Relaxed structures from a DFT study of these cases, among others:
- the reaction Sc(acac)2* + F* + Hacac(g) → Sc(acac)3* + HF(g) at a top Sc atom (originally bonded to 6 F) on ScF3(100) at its sixfold site
- the reaction Sc(acac)3* → Sc vacancy + Sc(acac)3(g) at a top Sc atom (originally bonded to 6 F) on ScF3(100) at its sixfold site
- the reaction Sc* + 3 F* → Sc vacancy + ScF3(g) at a top Sc atom (originally bonded to 6 F) on ScF3(100) at its sixfold site
- the reaction Sc* + 3 F* + 3 Hacac(g) → Sc vacancy + Sc(acac)3(g) + 3 HF(g) at a top Sc atom (originally bonded to 6 F) on ScF3(100) at its sixfold site
- the etch reaction ScF3(s) + 3 Hacac(g) → Sc(acac)3(g) + 3 HF(g) of bulk ScF3 (Pm-3m)
- the reaction Sc(acac)2* + F* + Sn(acac)2(g) → Sc(acac)3* + SnF(acac)(g) at a top Sc atom (originally bonded to 6 F) on ScF3(100) at its sixfold site
- the reaction Sc* + 3 F* + 3 Sn(acac)2(g) → Sc vacancy + Sc(acac)3(g) + 3 SnF(acac)(g) at a top Sc atom (originally bonded to 6 F) on ScF3(100) at its sixfold site
- a top Sc atom (originally bonded to 6 F) carrying 2 acac (the surface has 2 F fewer) on ScF3(100) at its sixfold site

They can include metastable forms and reference structures, such as a clean host or a free molecule. Learned potentials proposed many of the starting structures, and made any amorphous part.

A slab (C15F87H21O6Sc30), relaxed in r2SCAN+rVV10 with the first 35 atoms held:
159
Lattice="12.7155 0 0 0 12.7155 0 0 0 32.5" pbc="T T F"
F 8.837 1.39 6.002
F 1.21 3.934 6.002
F 6.298 6.477 6
F 11.379 9.02 6.001
F 3.749 11.561 6.002
Sc 8.912 1.263 7.825
Sc 1.282 3.806 7.824
Sc 6.368 6.349 7.822
Sc 11.455 8.892 7.823
Sc 3.825 11.435 7.824
F 10.866 0.598 7.906
F 0.639 1.844 7.917
F 3.237 3.141 7.907
F 5.725 4.387 7.915
F 8.323 5.684 7.906
F 10.812 6.931 7.918
F 0.694 8.227 7.903
F 3.183 9.474 7.919
F 5.78 10.771 7.904
F 8.268 12.017 7.918
F 4.487 0.663 8.087
F 6.963 1.904 8.101
F 9.573 3.205 8.089
F 12.049 4.447 8.099
F 1.943 5.748 8.091
F 4.419 6.989 8.096
F 7.029 8.292 8.088
F 9.506 9.533 8.1
F 12.117 10.835 8.087
F 1.877 12.076 8.102
Sc 0.005 0.001 8.293
Sc 5.091 2.544 8.293
Sc 10.177 5.087 8.293
Sc 2.548 7.63 8.292
Sc 7.634 10.173 8.293
F 9.038 1.21 10
F 1.362 3.712 10.008
F 6.478 6.306 9.972
F 11.594 8.849 9.952
F 3.933 11.381 10.007
F 12.605 0.074 10.23
F 4.916 2.621 10.197
F 9.937 5.144 10.182
F 2.438 7.713 10.203
F 7.482 10.264 10.204
F 6.996 1.891 11.855
F 12.055 4.425 11.889
Sc 6.375 6.35 11.922
F 10.862 6.978 11.925
Sc 11.457 8.906 11.892
F 9.533 9.503 11.872
F 1.891 12.058 11.927
Sc 8.92 1.264 11.98
Sc 1.291 3.801 11.992
F 5.768 4.451 12.004
F 4.461 6.963 12.02
Sc 3.816 11.438 11.987
Sc 10.197 5.097 12.149
F 1.903 5.733 12.051
F 6.983 8.265 12.101
F 3.232 9.505 12.065
F 8.318 12.057 12.114
F 4.461 0.639 12.172
F 0.675 1.888 12.208
Sc 5.12 2.543 12.235
F 9.549 3.207 12.175
F 8.294 5.754 12.249
Sc 7.647 10.171 12.248
F 12.052 10.803 12.165
F 10.835 0.657 12.304
F 3.2 3.201 12.289
Sc 2.555 7.627 12.251
F 0.639 8.293 12.258
F 5.741 10.827 12.314
Sc 0.031 12.706 12.353
F 8.641 1.329 13.986
F 1 3.981 14
F 6.326 6.295 14.023
F 11.185 8.757 13.963
F 3.487 11.397 14.004
F 5.448 2.728 14.146
F 10.395 5.434 14.135
F 2.69 7.608 14.207
F 7.968 10.015 14.182
F 0.235 12.525 14.318
F 4.233 0.724 15.613
F 10.848 0.881 15.643
F 5.772 10.781 15.647
F 3.229 3.324 15.697
F 0.651 1.844 15.803
F 9.443 3.365 15.764
Sc 11.434 8.936 15.846
Sc 6.374 6.327 15.934
Sc 8.891 1.343 15.979
Sc 1.296 3.756 15.987
Sc 10.219 5.145 16.025
F 12.123 10.765 15.981
Sc 3.879 11.467 15.961
F 1.816 5.73 16.058
F 0.59 8.288 16.057
F 8.369 12.107 16.133
Sc 5.033 2.504 16.186
F 7.025 8.189 16.163
F 3.345 9.494 16.18
Sc 7.619 10.209 16.241
F 6.949 1.814 16.252
F 5.859 4.463 16.333
F 4.53 6.891 16.335
Sc 2.565 7.599 16.298
F 11.999 4.418 16.384
F 8.325 5.788 16.39
F 10.849 7.04 16.43
F 9.611 9.509 16.382
Sc 12.495 0.1 16.451
O 2.027 11.692 17.045
O 4.749 12.048 17.755
O 10.907 12.131 17.847
O 9.265 1.732 17.926
O 1.556 3.499 17.931
F 4.755 2.434 18.041
H 0.841 9.434 18.026
F 7.351 10.21 18.09
O 0.367 0.948 18.246
F 2.374 7.612 18.156
C 2.033 11.142 18.234
H 12.631 10.894 18.407
C 0.832 10.35 18.62
H 10.903 9.762 18.78
C 10.144 11.79 18.786
C 4.33 11.799 18.916
C 8.82 1.182 18.999
H 6.929 2.133 19.177
C 1.842 3.353 19.156
C 3.064 11.224 19.153
H 3.752 4.173 19.361
H 2.465 5.377 19.421
H 9.236 9.95 19.364
C 10.232 10.394 19.356
C 9.193 12.631 19.414
C 0.561 1.228 19.47
H 0.859 10.055 19.667
C 7.831 1.989 19.781
C 2.751 4.377 19.755
H 6.246 11.794 19.801
C 1.332 2.306 19.929
H 8.251 2.98 19.968
C 5.241 12.142 20.045
H 5.27 0.518 20.108
H 2.873 10.822 20.138
H 0.016 12.029 20.283
H 8.682 12.217 20.274
H 10.595 10.437 20.387
C 12.618 0.369 20.514
H 11.545 0.587 20.506
H 7.563 1.521 20.727
H 2.78 4.327 20.841
H 1.526 2.346 20.991
H 4.905 11.734 20.996
H 0.292 0.572 21.509

A slab (C15F87H21O6Sc30), relaxed in r2SCAN+rVV10 with the first 35 atoms held:
159
Lattice="12.7155 0 0 0 12.7155 0 0 0 32.5" pbc="T T F"
F 8.837 1.39 6.002
F 1.21 3.934 6.002
F 6.298 6.477 6
F 11.379 9.02 6.001
F 3.749 11.561 6.002
Sc 8.912 1.263 7.825
Sc 1.282 3.806 7.824
Sc 6.368 6.349 7.822
Sc 11.455 8.892 7.823
Sc 3.825 11.435 7.824
F 10.866 0.598 7.906
F 0.639 1.844 7.917
F 3.237 3.141 7.907
F 5.725 4.387 7.915
F 8.323 5.684 7.906
F 10.812 6.931 7.918
F 0.694 8.227 7.903
F 3.183 9.474 7.919
F 5.78 10.771 7.904
F 8.268 12.017 7.918
F 4.487 0.663 8.087
F 6.963 1.904 8.101
F 9.573 3.205 8.089
F 12.049 4.447 8.099
F 1.943 5.748 8.091
F 4.419 6.989 8.096
F 7.029 8.292 8.088
F 9.506 9.533 8.1
F 12.117 10.835 8.087
F 1.877 12.076 8.102
Sc 0.005 0.001 8.293
Sc 5.091 2.544 8.293
Sc 10.177 5.087 8.293
Sc 2.548 7.63 8.292
Sc 7.634 10.173 8.293
F 6.458 6.262 9.945
F 9.055 1.092 9.958
F 1.399 3.776 9.988
F 11.56 8.84 10.008
F 3.913 11.423 9.999
F 12.567 0.03 10.237
F 4.915 2.633 10.196
F 10.088 5.219 10.197
F 2.419 7.628 10.208
F 7.501 10.39 10.19
F 7.011 1.909 11.772
Sc 8.923 1.275 11.892
F 9.601 3.169 11.915
Sc 1.304 3.803 11.949
Sc 6.382 6.367 11.89
F 7.017 8.28 11.937
F 9.546 9.593 11.886
F 0.622 1.903 11.997
F 5.726 4.475 12.037
F 12.113 4.496 11.985
F 4.467 7.002 11.967
Sc 11.452 8.908 11.991
F 3.183 9.541 11.979
Sc 3.812 11.454 11.975
F 1.894 12.133 11.975
F 10.805 6.987 12.131
F 4.497 0.643 12.182
Sc 5.139 2.553 12.225
Sc 10.195 5.08 12.242
F 8.271 5.708 12.191
F 0.648 8.257 12.245
Sc 7.641 10.184 12.213
F 12.113 10.832 12.239
Sc 0.022 0.026 12.337
F 3.209 3.167 12.274
F 1.95 5.708 12.264
Sc 2.568 7.648 12.256
F 5.716 10.814 12.273
F 8.272 12.11 12.251
F 10.805 0.635 12.362
F 8.643 1.599 13.927
F 1.047 3.595 13.972
F 6.312 6.441 13.968
F 11.246 8.848 14.002
F 3.475 11.401 13.996
F 5.615 2.676 14.122
F 7.805 9.914 14.131
F 10.152 4.853 14.197
F 2.831 7.826 14.194
F 0.269 0.22 14.39
F 4.13 0.881 15.476
F 3.333 3.529 15.508
F 12.28 10.705 15.603
F 5.816 10.968 15.576
F 10.804 0.906 15.807
Sc 8.819 1.345 15.807
Sc 1.428 4.113 15.825
F 1.881 5.971 15.892
Sc 6.413 6.37 15.879
F 10.954 6.913 15.946
Sc 3.942 11.624 15.923
F 8.424 12.121 15.939
Sc 11.464 8.859 16
Sc 5.042 2.588 16.132
F 12.154 4.323 16.099
F 0.737 8.411 16.068
F 8.304 5.809 16.16
F 9.535 9.516 16.162
Sc 7.617 10.201 16.178
F 5.887 4.49 16.259
Sc 10.243 5.056 16.301
F 4.547 6.921 16.279
Sc 2.677 7.833 16.287
F 6.955 8.245 16.277
F 3.522 9.659 16.289
F 6.961 1.777 16.363
F 9.414 3.144 16.38
Sc 12.408 12.515 16.369
O 2.082 11.79 17.042
O 1.64 3.405 17.63
O 11.036 11.653 17.613
O 4.824 12.371 17.639
O 0.214 1.036 17.913
F 4.61 2.562 17.95
O 11.367 8.897 18.035
F 7.3 10.506 17.999
F 2.521 7.622 18.139
F 10.286 5.189 18.156
C 2.168 11.355 18.278
H 1.31 9.451 18.419
H 0.108 10.719 18.356
H 8.364 12.605 18.359
H 9.822 0.943 18.528
C 10.19 11.544 18.557
C 1.082 10.466 18.762
C 4.446 12.211 18.831
C 9.328 0.025 18.86
C 1.786 3.347 18.891
C 10.613 9.13 19.031
C 0.424 1.282 19.152
H 3.626 4.284 19.214
H 2.27 5.405 19.163
C 3.211 11.615 19.154
C 10.031 10.378 19.307
H 10.017 7.114 19.354
C 2.589 4.426 19.531
C 1.212 2.325 19.642
H 5.665 0.965 19.701
H 1.034 10.429 19.849
H 6.303 12.034 19.794
H 12.198 12.169 19.83
H 9.109 0.11 19.924
C 10.352 7.973 19.941
C 5.398 12.639 19.895
H 9.318 10.416 20.119
C 12.45 0.442 20.192
H 3.066 11.303 20.179
H 11.3 7.669 20.392
H 11.522 0.948 20.476
H 2.535 4.395 20.617
H 1.336 2.373 20.714
H 9.636 8.209 20.724
H 4.988 12.535 20.897
H 0.346 0.361 21.089

A slab (C15F87H21O6Sc30), relaxed in r2SCAN+rVV10 with the first 35 atoms held:
159
Lattice="12.7155 0 0 0 12.7155 0 0 0 32.5" pbc="T T F"
F 8.837 1.39 6.002
F 1.21 3.934 6.002
F 6.298 6.477 6
F 11.379 9.02 6.001
F 3.749 11.561 6.002
Sc 8.912 1.263 7.825
Sc 1.282 3.806 7.824
Sc 6.368 6.349 7.822
Sc 11.455 8.892 7.823
Sc 3.825 11.435 7.824
F 10.866 0.598 7.906
F 0.639 1.844 7.917
F 3.237 3.141 7.907
F 5.725 4.387 7.915
F 8.323 5.684 7.906
F 10.812 6.931 7.918
F 0.694 8.227 7.903
F 3.183 9.474 7.919
F 5.78 10.771 7.904
F 8.268 12.017 7.918
F 4.487 0.663 8.087
F 6.963 1.904 8.101
F 9.573 3.205 8.089
F 12.049 4.447 8.099
F 1.943 5.748 8.091
F 4.419 6.989 8.096
F 7.029 8.292 8.088
F 9.506 9.533 8.1
F 12.117 10.835 8.087
F 1.877 12.076 8.102
Sc 0.005 0.001 8.293
Sc 5.091 2.544 8.293
Sc 10.177 5.087 8.293
Sc 2.548 7.63 8.292
Sc 7.634 10.173 8.293
F 9.029 1.177 9.982
F 1.412 3.717 9.954
F 6.517 6.277 9.953
F 11.586 8.856 9.985
F 3.909 11.364 10.001
F 12.605 0.055 10.24
F 4.898 2.633 10.195
F 10.014 5.191 10.189
F 2.423 7.725 10.203
F 7.462 10.285 10.204
F 6.974 1.872 11.822
F 4.463 6.949 11.834
Sc 8.913 1.279 11.942
Sc 1.296 3.791 11.894
F 12.085 4.408 11.893
Sc 6.385 6.354 11.897
F 9.532 9.515 11.884
F 5.79 4.435 12.025
F 10.891 6.979 12.038
Sc 11.478 8.918 11.963
Sc 3.804 11.441 11.962
F 1.875 12.057 11.995
F 4.438 0.646 12.136
F 0.699 1.882 12.064
F 9.52 3.203 12.059
F 1.885 5.71 12.082
F 6.967 8.279 12.102
F 3.257 9.503 12.15
F 8.32 12.073 12.12
Sc 5.121 2.545 12.224
Sc 10.206 5.102 12.208
Sc 2.585 7.605 12.247
Sc 7.658 10.178 12.243
F 12.069 10.853 12.222
F 10.828 0.709 12.321
F 3.207 3.216 12.277
F 8.294 5.776 12.257
F 0.694 8.304 12.266
F 5.728 10.851 12.33
Sc 0.016 0.026 12.408
F 8.531 1.399 13.969
F 1.06 3.707 13.955
F 6.161 6.31 13.967
F 11.275 8.87 13.959
F 3.492 11.494 14.001
F 5.397 2.638 14.171
F 10.365 5.05 14.151
F 2.968 7.352 14.156
F 7.896 10.107 14.186
F 0.233 0.238 14.422
F 10.522 0.113 15.251
F 0.786 8.017 15.596
F 4.811 0.474 15.731
F 12.48 10.71 15.722
Sc 1.328 3.704 15.841
Sc 4.114 11.287 15.841
Sc 8.948 1.211 15.87
F 3.149 2.89 15.858
F 9.598 3.137 15.943
Sc 6.398 6.267 15.865
Sc 11.682 8.831 15.924
F 5.881 10.539 15.902
F 10.859 6.979 16.044
F 3.271 9.463 15.999
F 2.126 5.474 16.14
F 8.252 5.587 16.078
F 7.174 8.078 16.089
Sc 5.166 2.418 16.229
F 12.236 4.496 16.186
Sc 10.251 5.079 16.215
Sc 2.637 7.526 16.235
F 9.759 9.473 16.192
F 5.729 4.417 16.298
Sc 7.852 10.041 16.276
F 8.201 12.091 16.3
F 4.627 6.951 16.423
F 7.145 1.907 16.466
Sc 12.089 12.506 16.497
O 0.412 2.056 16.897
O 10.52 1.251 17.45
O 3.41 11.801 17.598
O 10.91 11.367 17.793
O 12.093 8.821 17.886
F 4.728 2.234 18.042
O 0.75 12.335 18.023
C 0.317 2.519 18.115
F 10.208 5.106 18.097
F 2.324 7.544 18.063
F 7.525 9.989 18.114
H 1.597 4.27 18.246
H 2.447 2.707 18.391
C 10.638 2.014 18.463
C 1.527 3.243 18.641
H 8.676 12.303 18.71
H 8.52 1.949 18.828
C 10.308 10.929 18.823
C 11.892 2.478 18.895
C 3.544 11.997 18.85
C 11.488 8.739 19.002
H 5.491 11.12 19.01
H 5.43 0.169 19.052
H 9.312 3.531 19.073
C 9.413 2.45 19.195
C 1.111 12.295 19.241
H 11.328 6.658 19.325
C 10.582 9.704 19.447
C 4.931 11.974 19.401
C 9.272 11.806 19.471
H 1.47 3.376 19.72
C 2.444 12.221 19.67
H 11.925 3.007 19.837
H 0.147 7.364 19.823
C 11.782 7.523 19.82
H 11.892 0.118 19.986
H 8.612 11.226 20.111
H 9.768 12.568 20.077
H 9.524 2.255 20.264
C 0.061 12.3 20.314
H 10.035 9.488 20.354
H 12.49 11.264 20.516
H 4.943 11.961 20.489
H 2.622 12.291 20.733
H 11.398 7.598 20.835
H 0.438 0.021 21.237

A slab (C15F87H21O6Sc30), relaxed in r2SCAN+rVV10 with the first 35 atoms held:
159
Lattice="12.7155 0 0 0 12.7155 0 0 0 32.5" pbc="T T F"
F 8.837 1.39 6.002
F 1.21 3.934 6.002
F 6.298 6.477 6
F 11.379 9.02 6.001
F 3.749 11.561 6.002
Sc 8.912 1.263 7.825
Sc 1.282 3.806 7.824
Sc 6.368 6.349 7.822
Sc 11.455 8.892 7.823
Sc 3.825 11.435 7.824
F 10.866 0.598 7.906
F 0.639 1.844 7.917
F 3.237 3.141 7.907
F 5.725 4.387 7.915
F 8.323 5.684 7.906
F 10.812 6.931 7.918
F 0.694 8.227 7.903
F 3.183 9.474 7.919
F 5.78 10.771 7.904
F 8.268 12.017 7.918
F 4.487 0.663 8.087
F 6.963 1.904 8.101
F 9.573 3.205 8.089
F 12.049 4.447 8.099
F 1.943 5.748 8.091
F 4.419 6.989 8.096
F 7.029 8.292 8.088
F 9.506 9.533 8.1
F 12.117 10.835 8.087
F 1.877 12.076 8.102
Sc 0.005 0.001 8.293
Sc 5.091 2.544 8.293
Sc 10.177 5.087 8.293
Sc 2.548 7.63 8.292
Sc 7.634 10.173 8.293
F 1.271 3.71 9.948
F 8.991 1.238 10.009
F 6.464 6.286 9.965
F 11.575 8.869 10.006
F 3.921 11.344 10.004
F 12.62 0.083 10.226
F 5.024 2.63 10.197
F 10.09 5.092 10.2
F 2.46 7.764 10.206
F 7.479 10.238 10.208
Sc 1.284 3.805 11.89
Sc 6.37 6.357 11.912
F 4.45 6.932 11.94
F 9.522 9.474 11.933
F 1.886 12.033 11.938
Sc 8.914 1.271 11.997
F 6.97 1.888 12.001
F 3.196 3.229 12.033
F 1.842 5.741 11.957
F 10.914 6.954 11.954
Sc 11.464 8.9 11.99
Sc 3.815 11.432 11.973
F 4.43 0.646 12.114
F 5.795 4.442 12.096
F 12.066 4.388 12.129
F 6.946 8.28 12.13
F 8.328 12.054 12.059
F 0.694 1.903 12.164
Sc 5.092 2.55 12.238
F 9.514 3.219 12.185
Sc 10.186 5.108 12.203
F 8.294 5.787 12.15
F 3.263 9.492 12.19
F 12.043 10.829 12.206
Sc 0.024 0.001 12.33
F 10.846 0.697 12.261
Sc 2.562 7.607 12.259
F 0.681 8.318 12.291
Sc 7.656 10.178 12.257
F 5.741 10.851 12.32
F 8.669 1.251 13.994
F 1.394 3.891 13.959
F 6.328 6.318 14.016
F 11.242 8.758 14.021
F 3.544 11.504 14.01
F 4.922 2.744 14.184
F 10.194 5.462 14.169
F 2.827 7.29 14.185
F 7.916 10.134 14.208
F 0.274 0.032 14.299
F 10.624 0.444 15.395
F 9.546 3.277 15.564
F 0.697 8.027 15.704
F 12.407 10.743 15.733
F 6.929 1.803 15.797
Sc 1.304 3.717 15.849
F 5.878 10.713 15.839
F 4.389 0.573 15.897
Sc 6.39 6.331 15.924
F 3.206 9.471 15.934
Sc 4.039 11.301 15.913
Sc 8.914 1.357 15.987
Sc 11.626 8.895 16.001
F 0.591 1.885 16.08
F 12.121 4.45 16.05
Sc 10.194 5.094 16.1
Sc 5.1 2.459 16.249
F 7.122 8.162 16.154
F 3.112 3.094 16.312
F 5.797 4.454 16.288
F 1.933 5.545 16.333
Sc 2.57 7.541 16.273
F 9.717 9.522 16.281
Sc 7.817 10.164 16.302
Sc 12.294 12.686 16.349
F 8.267 5.677 16.42
F 4.579 6.942 16.39
F 10.848 6.943 16.44
F 8.308 12.162 16.37
O 11.028 1.851 17.476
O 8.393 2.307 17.84
O 3.72 11.506 17.834
O 11.04 11.775 17.777
O 1.06 12.522 17.806
O 12.044 9.088 17.947
F 5.181 2.296 18.112
C 11.181 2.929 18.091
F 2.352 7.719 18.106
F 7.505 10.122 18.144
H 0.595 2.636 18.323
C 10.11 3.851 18.335
C 8.766 3.364 18.396
H 0.043 4.348 18.489
C 12.523 3.298 18.683
H 6.761 3.935 18.835
C 10.495 11.424 18.864
H 10.343 4.686 18.993
C 3.748 12.032 18.993
H 8.506 12.114 18.971
C 1.335 12.68 19.039
C 11.582 9.183 19.127
H 5.61 0.227 19.25
C 7.763 4.106 19.228
H 9.702 0.66 19.259
H 7.997 5.168 19.296
H 5.656 11.187 19.444
H 12.102 0.773 19.475
C 9.46 12.334 19.459
C 10.795 10.242 19.571
C 2.608 12.542 19.607
H 11.433 7.139 19.664
C 5.076 12.082 19.671
H 12.479 3.194 19.769
C 0.224 0.316 19.992
H 0.281 7.869 19.984
C 11.919 8.043 20.041
H 7.788 3.693 20.241
H 12.581 12.105 20.448
H 10.346 10.14 20.549
H 9.333 12.165 20.527
H 2.709 0.131 20.64
H 4.985 12.23 20.746
H 0.582 0.963 20.792
H 11.611 8.217 21.07
